Tetragonal FeCu4Pd4 from first principles

FeCu4Pd4 was built from FePt4Pd4 (I4/mmm; itself a constructed crystal) by replacing Pt by Cu.

The geometry is from r2SCAN (VASP, 500 eV cutoff) under symmetry constraints. Values from PBEsol (VASP) and the machine-learned potential SevenNet-0 follow a separate relaxation.

Computing times, on virtual CPUs of a shared Intel Xeon server
Method | k-points | One run
r2SCAN (VASP) | 10×10×10 | not given
r2SCAN (GPAW) | 10×10×10 | 15 min on 8 CPUs
PBEsol (VASP) | 10×10×10 | not given
SevenNet-0 | n/a | under 1 s on 1 CPU
PBEsol+DMFT (w2dynamics) | 10×10×10 | not given
One run is the wall time to compute the 9-atom cell from scratch, at fixed geometry with those k-points, plus any analysis of its bands, orbitals and charges, which differs between methods. DMFT's k-points and times are for primitive cells, which can have fewer atoms, and one run covers its bands and all the iterations of its loop.

The density of states is a broadened average over interpolated bands, and can be 20% or more from the value at the Fermi level itself. The spins were started parallel, and another order may lie lower.

The crystal is tetragonal (I4/mmm). Its primitive cell in extended XYZ format, in Å:
9
Lattice="-3.9217 3.9217 1.9364 3.9217 -3.9217 1.9364 3.9217 3.9217 -1.9364" pbc="T T T"
Fe 0 0 0
Pd 2.507 0 0
Pd 5.337 0 0
Pd 0 2.507 0
Pd 0 5.337 0
Cu 2.641 2.641 0
Cu 1.28 1.28 1.936
Cu 1.28 -1.28 1.936
Cu -1.28 1.28 1.936

Formation energy (eV/atom): r2SCAN gives −0.111, PBEsol gives −0.074, SevenNet-0 gives −0.043
Spin moment per atom (μB): r2SCAN gives 0.47, PBEsol gives 0.44
Volume per atom (Å³): r2SCAN gives 13.24, PBEsol gives 12.91, SevenNet-0 gives 13.44
Bulk modulus (GPa): SevenNet-0 gives 136
Density of states within 0.4 eV of E_F (states/eV per atom): r2SCAN gives 0.47, PBEsol gives 0.61

It has no band gap in r2SCAN, and the states at the Fermi level are mainly Pd d and Fe d. Dynamical mean-field theory (PBEsol+DMFT in w2dynamics; U = 6.6 eV and J = 0.82 eV on Fe d; U = 5.1 eV and J = 0.7 eV on Pd d) describes the paramagnet at 600 K. Such results depend on U and J. The paramagnet is a metal whose carriers scatter strongly off the large moments of Fe, so no mass enhancement is given. It has unscreened d moments of up to 2.8 μB.

At 0 K, SevenNet-0 finds no imaginary vibration in a supercell of 72 atoms.